Relaxed point defects in SrTi2O5 (Cmcm)

Each is one defect in a periodic cell, named by the atoms that it adds and removes. Nearby atoms may have rearranged, and its site needn't be the most stable one. Unless it was free, the lattice is the bulk crystal's, which may come from another functional.

One O vacancy (O49Sr10Ti20, charge +2), loosely relaxed in r2SCAN:
79
Lattice="0 0 -10.0269 0 10.0517 0 9.6823 5.0259 0" pbc="T T T"
O 1.931 3.248 -9.666
O 5.807 3.288 -9.707
O 0.001 8.294 -9.713
O 3.88 8.314 -9.71
O 7.752 8.273 -9.668
Ti 0.002 3.495 -9.538
Ti 1.972 8.663 -9.455
Ti 7.714 13.69 -9.451
Ti 3.833 3.638 -9.439
Ti 5.854 8.673 -9.441
O 7.749 5.439 -8.947
O 3.779 5.455 -8.923
O 1.931 10.464 -8.949
O 5.904 10.486 -8.923
O 9.681 10.432 -8.84
Sr 5.785 5.807 -7.6
Sr 3.896 10.828 -7.603
Sr -0.001 0.428 -7.519
O 0 3.009 -7.543
O 3.835 3.224 -7.511
O 1.916 8.234 -7.531
O 5.853 8.256 -7.507
O 7.773 13.261 -7.531
Sr 1.912 5.75 -7.386
Sr 7.77 10.776 -7.385
O 3.908 5.467 -6.124
O 7.679 5.498 -6.119
O 2.001 10.524 -6.119
O 5.773 10.498 -6.124
Ti 0.004 3.319 -5.782
O 9.68 10.215 -5.666
Ti 3.857 3.643 -5.608
Ti 2.048 8.732 -5.63
Ti 5.83 8.67 -5.607
Ti 7.642 13.762 -5.625
O 5.781 3.321 -5.36
O 3.904 8.348 -5.358
O -0.001 8.416 -5.379
O 1.898 3.311 -5.278
O 7.784 8.334 -5.263
O 1.957 6.817 -4.797
O 7.729 11.84 -4.786
O 0.002 1.715 -4.67
Ti 0 6.711 -4.555
O 5.803 6.809 -4.648
O 3.881 11.837 -4.64
Ti 1.97 1.407 -4.353
Ti 3.901 6.438 -4.439
Ti 5.781 11.464 -4.446
Ti 7.711 6.438 -4.35
O 3.869 4.622 -3.921
O 7.747 4.627 -3.879
O 1.942 9.653 -3.88
O 5.817 9.651 -3.921
O 0.005 6.574 -2.753
Sr 1.901 4.476 -2.593
Sr 7.788 9.504 -2.595
O 1.941 1.939 -2.503
Sr 5.77 4.251 -2.491
O 3.807 6.828 -2.514
O 7.735 6.967 -2.503
Sr 0.002 9.153 -2.459
Sr 3.918 9.275 -2.488
O 5.874 11.857 -2.51
O 0.003 4.561 -1.084
O 3.809 4.587 -1.115
O 7.739 4.624 -1.141
O 1.948 9.648 -1.142
O 5.881 9.616 -1.116
Ti 1.973 1.398 -0.631
Ti 3.852 6.415 -0.593
Ti 7.707 6.425 -0.628
Ti 5.833 11.448 -0.6
O 0.001 1.743 -0.368
Ti 0 6.362 -0.38
O 1.901 6.769 -0.393
O 7.787 11.795 -0.399
O 5.79 6.744 -0.329
O 3.893 11.771 -0.333

One O vacancy (O49Sr10Ti20), loosely relaxed in r2SCAN:
79
Lattice="0 0 -10.0269 0 10.0517 0 9.6823 5.0259 0" pbc="T T T"
O 1.944 3.29 -9.699
O 5.801 3.265 -9.687
O 3.875 8.29 -9.681
O 7.743 8.313 -9.701
O 9.678 13.366 -9.713
Ti 1.96 8.662 -9.451
Ti 7.727 13.689 -9.455
Ti 0.006 3.629 -9.437
Ti 3.878 3.619 -9.428
Ti 5.807 8.645 -9.413
O 3.926 5.435 -8.912
O 7.688 5.466 -8.941
O 2.01 10.495 -8.938
O 5.757 10.464 -8.906
O 9.681 10.478 -8.918
Sr 0.008 0.72 -7.653
Sr 1.949 5.83 -7.567
Sr 7.735 10.849 -7.56
O 0.016 3.191 -7.536
O 3.856 3.155 -7.505
O 5.824 8.184 -7.518
O 1.915 8.279 -7.527
O 7.741 13.306 -7.523
Sr 5.839 5.706 -7.442
Sr 3.854 10.708 -7.418
O 3.843 5.436 -6.126
O 0.008 5.491 -6.146
O 7.882 5.498 -6.089
O 1.807 10.518 -6.088
O 5.853 10.471 -6.115
Ti 3.841 3.602 -5.607
Ti 5.85 8.613 -5.586
Ti 1.913 8.686 -5.583
Ti 9.673 8.685 -5.646
Ti 7.787 13.715 -5.587
O 7.798 8.278 -5.36
O 3.844 8.359 -5.375
O 1.895 3.237 -5.301
O 5.827 3.293 -5.329
O 9.674 13.331 -5.296
O 1.932 6.772 -4.689
O 5.782 6.77 -4.717
O 3.895 11.771 -4.721
O 7.758 11.794 -4.681
Ti 5.851 11.442 -4.46
Ti 2.006 1.409 -4.397
Ti 3.823 6.417 -4.443
Ti 7.678 6.427 -4.4
Ti 9.673 11.44 -4.433
O 3.845 4.593 -3.918
O 7.734 4.604 -3.89
O 1.931 9.625 -3.889
O 5.842 9.592 -3.92
O 9.67 9.633 -3.92
O 1.866 1.85 -2.515
Sr 5.782 4.227 -2.527
Sr 1.918 4.306 -2.504
O 3.851 6.841 -2.517
O 0.003 6.85 -2.489
O 7.827 6.884 -2.513
Sr 3.895 9.291 -2.523
Sr 7.758 9.342 -2.482
O 5.828 11.838 -2.51
Sr 9.677 14.331 -2.483
O 0.006 4.607 -1.096
O 3.869 4.602 -1.104
O 7.714 4.61 -1.118
O 1.956 9.635 -1.114
O 5.805 9.617 -1.096
Ti 1.943 1.407 -0.589
Ti 3.885 6.414 -0.596
Ti 7.729 6.438 -0.598
Ti 5.79 11.43 -0.596
Ti 9.678 11.462 -0.586
O 5.806 6.79 -0.393
O 3.874 11.821 -0.399
O 0.004 1.722 -0.28
O 1.941 6.766 -0.299
O 7.74 11.79 -0.304

One O vacancy (O49Sr10Ti20, charge +1, atomic moments summing to 0.7 μB), loosely relaxed in r2SCAN:
79
Lattice="0 0 -10.0269 0 10.0517 0 9.6823 5.0259 0" pbc="T T T"
O 1.938 3.289 -9.714
O 5.796 3.267 -9.699
O 3.88 8.295 -9.693
O 7.746 8.312 -9.711
O 9.678 13.373 -9.691
Ti 1.962 8.675 -9.469
Ti 7.723 13.701 -9.473
Ti 0.005 3.628 -9.441
Ti 3.873 3.621 -9.432
Ti 5.81 8.646 -9.423
O 3.943 5.437 -8.909
O 0 5.457 -8.916
O 7.672 5.482 -8.948
O 2.019 10.513 -8.947
O 5.735 10.466 -8.908
Sr 0.005 0.704 -7.681
Sr 1.956 5.87 -7.58
Sr 7.725 10.89 -7.58
O 3.833 3.145 -7.515
O 0.01 3.184 -7.537
O 5.846 8.183 -7.521
O 1.93 8.317 -7.519
O 7.733 13.338 -7.513
Sr 5.854 5.705 -7.424
Sr 3.832 10.707 -7.411
O 0.001 5.483 -6.165
O 3.831 5.413 -6.137
O 7.924 5.504 -6.066
O 1.762 10.536 -6.061
O 5.858 10.451 -6.127
Ti 9.668 8.745 -5.683
Ti 3.873 3.619 -5.634
Ti 5.818 8.639 -5.618
Ti 1.908 8.686 -5.589
Ti 7.795 13.71 -5.594
O 5.793 3.287 -5.37
O 3.869 8.352 -5.398
O 1.849 3.18 -5.266
O 7.821 8.234 -5.309
O 9.678 13.336 -5.288
O 5.768 6.745 -4.715
O 1.933 6.776 -4.699
O 3.911 11.742 -4.701
O 7.758 11.795 -4.691
Ti 2.093 1.394 -4.383
Ti 0 6.436 -4.367
Ti 3.809 6.401 -4.417
Ti 7.61 6.407 -4.381
Ti 5.884 11.424 -4.426
O 3.837 4.585 -3.918
O 7.679 4.576 -3.889
O 1.99 9.608 -3.889
O 5.847 9.593 -3.918
O 9.68 9.657 -3.919
O 1.832 1.827 -2.529
Sr 5.764 4.214 -2.488
Sr 1.913 4.27 -2.503
O 3.839 6.83 -2.527
O 0.002 6.886 -2.502
O 7.852 6.859 -2.521
Sr 3.915 9.269 -2.486
Sr 7.769 9.305 -2.496
O 5.849 11.835 -2.522
Sr 9.68 14.385 -2.514
O 0.003 4.627 -1.095
O 3.845 4.605 -1.099
O 7.726 4.604 -1.117
O 1.948 9.629 -1.116
O 5.837 9.621 -1.095
Ti 1.944 1.409 -0.585
Ti 3.884 6.409 -0.584
Ti 7.73 6.44 -0.588
Ti 5.79 11.427 -0.586
Ti 9.678 11.467 -0.557
O 5.803 6.794 -0.418
O 3.877 11.824 -0.43
O 0.003 1.727 -0.283
O 1.939 6.776 -0.278
O 7.743 11.796 -0.279

One O vacancy (O49Sr10Ti20, charge +2), loosely relaxed in HSE06:
79
Lattice="0 0 -10.0269 0 10.0517 0 9.6823 5.0259 0" pbc="T T T"
O 1.934 3.241 -9.675
O 5.81 3.282 -9.718
O 0.001 8.292 -9.716
O 3.877 8.309 -9.719
O 7.75 8.266 -9.676
Ti 0.002 3.5 -9.543
Ti 1.974 8.668 -9.454
Ti 7.713 13.694 -9.451
Ti 3.836 3.647 -9.437
Ti 5.852 8.678 -9.439
O 7.745 5.433 -8.951
O 1.935 10.458 -8.952
O 3.792 5.456 -8.929
O 5.89 10.482 -8.93
O 0 5.408 -8.837
Sr 5.792 5.822 -7.595
Sr 3.891 10.842 -7.595
Sr 0.001 0.435 -7.523
O 0 3.022 -7.538
O 3.84 3.232 -7.512
O 1.924 8.241 -7.531
O 5.848 8.263 -7.507
O 7.767 13.266 -7.533
Sr 1.929 5.769 -7.388
Sr 7.753 10.793 -7.388
O 3.911 5.464 -6.12
O 7.679 5.483 -6.118
O 2.002 10.509 -6.116
O 5.771 10.493 -6.118
Ti 0.006 3.322 -5.788
O 9.681 10.21 -5.654
Ti 3.862 3.648 -5.613
Ti 2.05 8.728 -5.632
Ti 5.825 8.672 -5.611
Ti 7.639 13.758 -5.629
O 5.781 3.316 -5.355
O 3.904 8.345 -5.354
O -0.001 8.4 -5.372
O 1.903 3.296 -5.278
O 7.782 8.322 -5.268
O 1.959 6.825 -4.796
O 7.725 11.849 -4.787
O 0.002 1.726 -4.685
O 5.801 6.814 -4.654
Ti 9.68 11.728 -4.56
O 3.883 11.842 -4.648
Ti 1.971 1.401 -4.356
Ti 3.901 6.434 -4.439
Ti 7.709 6.433 -4.355
Ti 5.779 11.459 -4.443
O 3.874 4.628 -3.926
O 7.746 4.632 -3.889
O 1.942 9.656 -3.887
O 5.811 9.655 -3.924
O 0.003 6.577 -2.778
Sr 1.926 4.451 -2.574
Sr 7.762 9.479 -2.578
O 1.947 1.92 -2.505
Sr 5.778 4.243 -2.493
O 3.823 6.826 -2.515
O 7.731 6.947 -2.507
Sr 0.002 9.169 -2.46
Sr 3.908 9.266 -2.491
O 5.858 11.855 -2.509
O 0.002 4.571 -1.075
O 3.826 4.597 -1.106
O 7.744 4.626 -1.137
O 5.863 9.623 -1.107
O 1.944 9.651 -1.137
Ti 1.974 1.393 -0.629
Ti 3.855 6.418 -0.595
Ti 7.706 6.419 -0.628
Ti 5.827 11.448 -0.602
O 0.001 1.755 -0.36
O 1.9 6.774 -0.382
Ti 9.681 11.384 -0.36
O 7.787 11.799 -0.387
O 5.792 6.753 -0.322
O 3.891 11.781 -0.321

One O vacancy (O49Sr10Ti20, charge +1, atomic moments summing to 0.9 μB), loosely relaxed in HSE06:
79
Lattice="0 0 -10.0269 0 10.0517 0 9.6823 5.0259 0" pbc="T T T"
O 1.934 3.239 -9.694
O 5.8 3.282 -9.716
O 0.001 8.29 -9.731
O 3.886 8.309 -9.719
O 7.75 8.264 -9.697
Ti 0.003 3.517 -9.559
Ti 3.839 3.648 -9.43
Ti 1.978 8.657 -9.446
Ti 5.85 8.678 -9.431
Ti 7.709 13.683 -9.444
O 7.755 5.432 -8.951
O 1.925 10.459 -8.951
O -0.001 5.4 -8.894
O 3.794 5.446 -8.924
O 5.889 10.474 -8.924
O -0.001 3.025 -7.561
Sr 5.799 5.802 -7.583
Sr 3.884 10.824 -7.586
Sr -0.001 0.436 -7.511
O 3.831 3.22 -7.521
O 1.938 8.245 -7.546
O 5.859 8.249 -7.519
O 7.753 13.269 -7.546
Sr 1.902 5.775 -7.397
Sr 7.78 10.8 -7.396
O 3.902 5.46 -6.131
O 7.691 5.484 -6.111
O 1.99 10.512 -6.112
O 5.779 10.488 -6.13
Ti 0.003 3.353 -5.805
O 9.681 10.197 -5.679
Ti 3.868 3.646 -5.611
Ti 2.01 8.716 -5.605
Ti 5.817 8.674 -5.611
Ti 7.68 13.738 -5.602
O 0.004 8.412 -5.456
O 5.767 3.337 -5.367
O 3.919 8.361 -5.369
O 1.908 3.284 -5.27
O 7.777 8.308 -5.266
O 2.023 6.843 -4.776
O 7.662 11.866 -4.778
O 0.003 1.741 -4.661
O 5.808 6.812 -4.668
O 3.877 11.841 -4.665
Ti 3.878 6.436 -4.456
Ti 5.804 11.464 -4.458
Ti 1.972 1.41 -4.383
Ti 7.71 6.436 -4.386
Ti 0.001 6.704 -4.44
O 3.86 4.63 -3.927
O 7.762 4.616 -3.892
O 1.93 9.645 -3.891
O 5.826 9.659 -3.927
Sr 1.939 4.414 -2.567
O 0.002 6.64 -2.578
Sr 7.749 9.437 -2.57
O 1.957 1.901 -2.504
Sr 5.775 4.261 -2.51
O 3.839 6.834 -2.499
O 7.724 6.924 -2.506
Sr 3.912 9.282 -2.508
O 5.842 11.865 -2.497
Sr 0.003 9.233 -2.438
O 0.003 4.54 -1.11
O 3.823 4.596 -1.112
O 7.728 4.619 -1.134
O 1.961 9.645 -1.133
O 5.865 9.624 -1.114
Ti 1.976 1.389 -0.624
Ti 3.86 6.418 -0.606
Ti 7.705 6.414 -0.625
Ti 5.823 11.447 -0.609
Ti 9.681 11.411 -0.456
O 0.002 1.745 -0.38
O 1.914 6.775 -0.358
O 7.772 11.801 -0.363
O 5.793 6.749 -0.317
O 3.891 11.776 -0.316

One interstitial O atom (O51Sr10Ti20, charge -2), loosely relaxed in r2SCAN:
81
Lattice="0 0 -10.0269 0 10.0517 0 9.6823 5.0259 0" pbc="T T T"
O 5.781 3.313 -9.766
O 3.922 8.337 -9.766
O 1.936 3.29 -9.657
O 7.758 8.309 -9.657
Ti 0.012 3.626 -9.475
Ti 3.928 3.63 -9.476
Ti 5.775 8.654 -9.471
Ti 8.083 13.743 -9.358
Ti 1.606 8.715 -9.35
O 0.006 5.481 -8.982
O 3.924 5.468 -8.917
O 7.8 5.501 -8.884
O 1.899 10.526 -8.882
O 5.774 10.486 -8.913
O 0.006 8.739 -8.296
Sr 1.957 5.7 -7.57
Sr 7.742 10.741 -7.567
O 3.898 3.207 -7.499
O 0.009 3.318 -7.53
Sr 5.835 5.736 -7.534
O 5.805 8.225 -7.497
Sr 3.861 10.774 -7.535
Sr 0.008 0.922 -7.388
O 2.255 8.142 -7.436
O 7.438 13.18 -7.431
O 7.733 5.427 -6.105
O 0.008 5.483 -6.147
O 3.89 5.463 -6.109
O 1.964 10.445 -6.107
O 5.809 10.486 -6.11
Ti 1.999 8.613 -5.657
Ti 7.703 13.644 -5.652
Ti 0.014 3.641 -5.593
Ti 3.88 3.639 -5.606
Ti 5.825 8.665 -5.607
O 1.947 3.29 -5.354
O 5.78 3.286 -5.259
O 0.005 8.307 -5.329
O 3.917 8.311 -5.262
O 7.751 8.314 -5.346
O 0.012 1.724 -4.702
O 1.961 6.766 -4.678
O 5.829 6.771 -4.651
O 3.873 11.797 -4.661
O 7.738 11.787 -4.681
Ti 0.002 6.461 -4.486
Ti 1.96 1.362 -4.391
Ti 3.892 6.437 -4.395
Ti 7.734 6.392 -4.392
Ti 5.8 11.463 -4.392
O 0.011 4.581 -3.957
O 3.897 4.616 -3.888
O 7.697 4.613 -3.873
O 2.005 9.637 -3.873
O 5.796 9.647 -3.886
Sr 1.935 4.308 -2.562
Sr 0.009 9.285 -2.598
Sr 7.761 9.332 -2.571
O 9.68 11.78 -2.601
O 1.939 1.865 -2.507
O 3.848 6.868 -2.481
O 7.768 6.891 -2.503
O 5.845 11.904 -2.479
Sr 5.799 4.312 -2.411
Sr 3.901 9.324 -2.406
O 0.004 4.536 -1.155
O 3.802 4.626 -1.092
O 7.766 4.651 -1.069
O 1.933 9.679 -1.069
O 5.9 9.653 -1.095
Ti 1.937 1.411 -0.574
Ti -0.001 6.392 -0.649
Ti 7.752 6.442 -0.576
Ti 3.831 6.487 -0.526
Ti 5.857 11.503 -0.531
O 0.006 8.287 -0.448
O 0.011 1.773 -0.344
O 5.822 6.766 -0.343
O 3.879 11.798 -0.331
O 1.926 6.775 -0.2
O 7.767 11.798 -0.191

One interstitial O atom (O51Sr10Ti20), loosely relaxed in r2SCAN:
81
Lattice="0 0 -10.0269 0 10.0517 0 9.6823 5.0259 0" pbc="T T T"
O 9.61 13.382 -9.958
O 3.868 8.343 -9.839
O 1.925 3.286 -9.695
O 5.795 3.283 -9.684
O 7.72 8.325 -9.667
Ti 1.956 8.696 -9.56
Ti 9.661 8.663 -9.455
Ti 7.735 13.7 -9.482
Ti 3.87 3.629 -9.436
Ti 5.788 8.677 -9.434
O 1.986 10.493 -8.959
O 3.867 5.452 -8.921
O 7.735 5.453 -8.939
O 5.736 10.492 -8.918
O 9.664 10.49 -8.936
O 1.124 8.212 -7.84
Sr 0.011 0.719 -7.577
Sr 7.719 10.818 -7.553
O 0 3.204 -7.525
O 3.858 3.187 -7.525
Sr 1.918 5.806 -7.538
Sr 5.81 5.785 -7.519
O 5.724 8.242 -7.523
O 7.791 13.272 -7.531
O 2.538 8.224 -7.357
Sr 3.836 10.758 -7.443
O 3.858 5.464 -6.133
O 7.769 5.462 -6.132
O 1.863 10.464 -6.073
O 5.814 10.48 -6.116
O 9.66 10.49 -6.139
Ti 3.872 3.635 -5.623
Ti 5.807 8.666 -5.584
Ti 9.659 8.658 -5.634
Ti 7.751 13.699 -5.622
O 1.92 3.28 -5.357
O 5.809 3.306 -5.366
O 7.724 8.316 -5.374
Ti 1.926 8.712 -5.417
O 0.001 8.334 -5.244
O 3.884 8.347 -5.182
O 1.925 6.765 -4.662
O 5.807 6.759 -4.702
O 9.664 6.801 -4.661
O 3.865 11.805 -4.717
O 7.736 11.809 -4.697
Ti 1.907 1.484 -4.406
Ti 3.864 6.425 -4.438
Ti 7.735 6.433 -4.422
Ti 9.655 11.443 -4.44
Ti 5.805 11.468 -4.426
O 3.846 4.592 -3.93
O 7.72 4.629 -3.913
O 9.672 9.622 -3.933
O 5.83 9.651 -3.901
O 1.949 9.668 -3.829
O 1.918 1.911 -2.529
Sr 5.767 4.295 -2.546
Sr 1.917 4.389 -2.511
O 3.873 6.816 -2.509
O 7.723 6.893 -2.509
Sr 3.91 9.28 -2.485
Sr 7.76 9.349 -2.514
O 9.651 11.841 -2.516
O 5.804 11.898 -2.524
Sr 9.622 14.307 -2.489
O 1.908 9.675 -1.159
O 3.864 4.593 -1.105
O 7.657 4.64 -1.134
O 9.67 9.61 -1.105
O 5.84 9.654 -1.108
Ti 1.925 1.457 -0.601
Ti 3.862 6.415 -0.592
Ti 7.706 6.447 -0.605
Ti 5.786 11.463 -0.594
Ti 9.647 11.463 -0.594
O 3.861 11.825 -0.39
O 1.928 6.772 -0.343
O 5.795 6.783 -0.321
O 9.666 6.779 -0.329
O 7.715 11.774 -0.321

One interstitial O atom (O51Sr10Ti20, charge -1, atomic moments summing to 0.9 μB), relaxed in r2SCAN:
81
Lattice="0 0 -10.0269 0 10.0517 0 9.6823 5.0259 0" pbc="T T T"
O 1.945 3.267 -9.674
O 5.83 3.292 -9.713
O 3.865 8.316 -9.71
O 7.749 8.29 -9.672
Ti 3.919 3.615 -9.45
Ti 0.01 3.601 -9.43
Ti 5.783 8.643 -9.449
Ti 1.799 8.712 -9.411
Ti 7.904 13.734 -9.415
O 0.008 5.412 -8.939
O 3.877 5.437 -8.908
O 7.84 5.467 -8.902
O 1.851 10.492 -8.901
O 5.818 10.459 -8.908
O 0 8.315 -8.424
Sr 5.836 5.712 -7.565
Sr 3.86 10.744 -7.566
Sr 7.755 10.88 -7.552
O 0.01 3.192 -7.516
O 3.915 3.184 -7.493
Sr 1.94 5.85 -7.548
O 5.783 8.207 -7.491
Sr 0.004 0.755 -7.389
O 2.276 8.276 -7.42
O 7.421 13.303 -7.417
O 0.005 5.459 -6.149
O 3.888 5.47 -6.125
O 7.712 5.483 -6.091
O 1.982 10.51 -6.093
O 5.809 10.498 -6.127
Ti 0.01 3.641 -5.609
Ti 3.872 3.644 -5.613
Ti 2.003 8.657 -5.607
Ti 5.831 8.672 -5.615
Ti 7.7 13.683 -5.607
O 0.008 8.338 -5.4
O 1.946 3.294 -5.346
O 7.752 8.317 -5.342
O 5.78 3.312 -5.218
O 3.919 8.339 -5.216
O 0.01 1.747 -4.674
O 1.946 6.792 -4.702
O 7.755 11.816 -4.701
O 5.815 6.782 -4.635
O 3.885 11.806 -4.635
Ti 0.005 6.453 -4.457
Ti 1.956 1.407 -4.416
Ti 3.888 6.435 -4.417
Ti 7.734 6.432 -4.413
Ti 5.807 11.462 -4.42
O 0.011 4.612 -3.939
O 3.855 4.628 -3.902
O 7.738 4.636 -3.878
O 1.961 9.664 -3.879
O 5.845 9.658 -3.903
O 0.003 6.812 -2.559
O 1.952 1.882 -2.485
Sr 1.936 4.332 -2.526
Sr 5.783 4.276 -2.505
O 3.833 6.846 -2.475
O 7.744 6.904 -2.485
Sr 0.008 9.349 -2.538
Sr 3.916 9.295 -2.51
Sr 7.764 9.354 -2.53
O 5.861 11.876 -2.47
O 0.006 4.574 -1.129
O 3.853 4.598 -1.092
O 7.68 4.642 -1.097
O 5.846 9.624 -1.093
O 2.026 9.673 -1.098
Ti 1.944 1.426 -0.613
Ti 0.006 6.385 -0.61
Ti 3.848 6.443 -0.552
Ti 7.745 6.45 -0.607
Ti 5.842 11.47 -0.556
O 0.009 1.754 -0.39
O 5.798 6.761 -0.302
O 0.014 8.407 -0.34
O 3.9 11.788 -0.293
O 1.913 6.752 -0.228
O 7.786 11.779 -0.218

One interstitial O atom (O51Sr10Ti20), loosely relaxed in HSE06:
81
Lattice="0 0 -10.0269 0 10.0517 0 9.6823 5.0259 0" pbc="T T T"
O 9.609 13.37 -9.962
O 3.867 8.335 -9.831
O 1.925 3.275 -9.705
O 5.797 3.277 -9.698
O 7.721 8.319 -9.678
Ti 1.955 8.702 -9.567
Ti 9.663 8.668 -9.455
Ti 7.733 13.703 -9.486
Ti 3.872 3.633 -9.438
Ti 5.791 8.681 -9.429
O 1.975 10.486 -8.963
O 7.741 5.447 -8.943
O 3.866 5.45 -8.93
O 5.743 10.488 -8.924
O 9.663 10.488 -8.942
O 1.148 8.228 -7.839
Sr 0.011 0.731 -7.57
Sr 7.722 10.825 -7.55
O 3.858 3.199 -7.527
Sr 1.918 5.819 -7.538
Sr 5.808 5.798 -7.524
O 5.742 8.244 -7.52
O 9.677 8.234 -7.522
Sr 3.834 10.774 -7.454
O 7.776 13.27 -7.534
O 2.527 8.238 -7.349
O 3.862 5.462 -6.127
O 7.765 5.458 -6.13
O 1.865 10.463 -6.064
O 5.81 10.475 -6.113
O 9.661 10.484 -6.132
Ti 3.875 3.639 -5.624
Ti 5.81 8.673 -5.58
Ti 9.66 8.66 -5.633
Ti 7.747 13.703 -5.631
O 5.808 3.299 -5.361
O 7.726 8.31 -5.36
Ti 1.925 8.719 -5.406
O 1.922 3.269 -5.345
O 3.886 8.341 -5.169
O 9.68 13.354 -5.249
O 1.925 6.773 -4.671
O 5.811 6.764 -4.704
O 9.665 6.806 -4.669
O 3.865 11.813 -4.721
O 7.736 11.819 -4.705
Ti 1.907 1.48 -4.4
Ti 3.866 6.426 -4.438
Ti 7.735 6.425 -4.419
Ti 9.653 11.441 -4.44
Ti 5.806 11.465 -4.425
O 3.849 4.598 -3.934
O 7.719 4.629 -3.919
O 9.67 9.628 -3.937
O 5.835 9.658 -3.903
O 1.947 9.666 -3.83
O 1.916 1.898 -2.526
Sr 5.764 4.286 -2.546
Sr 1.917 4.371 -2.512
O 3.872 6.816 -2.51
O 7.728 6.881 -2.507
Sr 3.909 9.269 -2.494
Sr 7.763 9.329 -2.51
O 9.652 11.837 -2.517
O 5.799 11.896 -2.527
Sr 9.616 14.291 -2.487
O 1.902 9.673 -1.156
O 3.864 4.601 -1.103
O 7.656 4.644 -1.13
O 9.67 9.615 -1.101
O 5.834 9.653 -1.106
Ti 1.922 1.449 -0.602
Ti 3.864 6.417 -0.596
Ti 7.706 6.443 -0.606
Ti 5.786 11.455 -0.601
Ti 9.645 11.464 -0.597
O 3.859 11.829 -0.383
O 1.928 6.781 -0.339
O 5.797 6.792 -0.313
O 9.665 6.786 -0.32
O 7.711 11.78 -0.318

One interstitial O atom (O51Sr10Ti20, charge -1, atomic moments summing to 0.9 μB), relaxed in HSE06:
81
Lattice="0 0 -10.0269 0 10.0517 0 9.6823 5.0259 0" pbc="T T T"
O 1.942 3.258 -9.683
O 5.823 3.286 -9.711
O 3.874 8.307 -9.71
O 7.753 8.285 -9.683
Ti 0.012 3.607 -9.431
Ti 3.917 3.623 -9.447
Ti 1.803 8.717 -9.417
Ti 5.787 8.653 -9.448
Ti 7.904 13.743 -9.419
O 0.009 5.413 -8.948
O 3.879 5.436 -8.91
O 7.84 5.461 -8.909
O 1.855 10.482 -8.908
O 5.817 10.461 -8.912
O 0.002 8.328 -8.439
Sr 5.84 5.727 -7.558
Sr 3.858 10.754 -7.56
O 0.009 3.201 -7.521
O 3.907 3.189 -7.489
Sr 1.941 5.858 -7.545
O 5.793 8.216 -7.488
Sr 7.756 10.887 -7.549
Sr 0.006 0.766 -7.399
O 2.262 8.278 -7.414
O 7.437 13.307 -7.411
O 0.005 5.456 -6.144
O 3.889 5.463 -6.114
O 7.72 5.48 -6.087
O 1.976 10.504 -6.089
O 5.806 10.491 -6.115
Ti 0.01 3.648 -5.612
Ti 3.87 3.643 -5.615
Ti 2.003 8.655 -5.613
Ti 5.832 8.67 -5.616
Ti 7.7 13.683 -5.613
O 0.007 8.324 -5.398
O 1.945 3.286 -5.339
O 7.751 8.313 -5.334
O 5.778 3.301 -5.222
O 3.918 8.327 -5.22
O 0.009 1.753 -4.689
O 1.946 6.798 -4.702
O 7.751 11.825 -4.7
O 5.817 6.786 -4.634
O 3.881 11.81 -4.637
Ti 0.003 6.452 -4.454
Ti 1.952 1.397 -4.416
Ti 3.888 6.429 -4.41
Ti 7.737 6.423 -4.413
Ti 5.801 11.457 -4.413
O 0.01 4.616 -3.947
O 3.857 4.63 -3.904
O 7.737 4.639 -3.883
O 1.962 9.665 -3.884
O 5.842 9.66 -3.903
O 0.003 6.808 -2.565
O 1.943 1.872 -2.484
Sr 1.935 4.316 -2.527
Sr 5.784 4.265 -2.503
O 3.844 6.842 -2.468
O 7.752 6.895 -2.484
Sr 0.008 9.33 -2.546
Sr 3.916 9.283 -2.506
Sr 7.764 9.336 -2.531
O 5.849 11.876 -2.464
O 0.007 4.583 -1.129
O 3.856 4.603 -1.082
O 7.68 4.648 -1.093
O 5.844 9.634 -1.085
O 2.027 9.678 -1.094
Ti 1.939 1.425 -0.62
Ti 0.005 6.385 -0.613
Ti 7.749 6.45 -0.615
Ti 5.835 11.474 -0.555
Ti 3.855 6.443 -0.549
O 0.009 1.761 -0.387
O 5.805 6.769 -0.289
O 0.014 8.4 -0.334
O 3.894 11.796 -0.282
O 1.917 6.761 -0.236
O 7.783 11.793 -0.227
